Relaxed crystal structures

Ba2V2Te2O11 (P21/m), relaxed in r2SCAN+U:
{"group": "P2_1/m", "cell": {"a": 7.528, "b": 7.684, "c": 9.631, "beta": 93.84}, "sites": [["Ba", "2e", 0.1313, 0.25, 0.3556], ["Ba", "2e", 0.8661, 0.25, 0.9274], ["V", "2e", 0.3887, 0.25, 0.0755], ["V", "2e", 0.6852, 0.25, 0.5131], ["Te", "4f", 0.2888, 0.0359, 0.7383], ["O", "2e", 0.1959, 0.25, 0.6463], ["O", "2e", 0.3382, 0.25, 0.8896], ["O", "2e", 0.4844, 0.25, 0.4343], ["O", "2e", 0.6147, 0.25, 0.1173], ["O", "2e", 0.6785, 0.25, 0.6833], ["O", "4f", 0.0818, 0.5195, 0.8194], ["O", "4f", 0.195, 0.5676, 0.5508], ["O", "4f", 0.2956, 0.075, 0.1422]]}
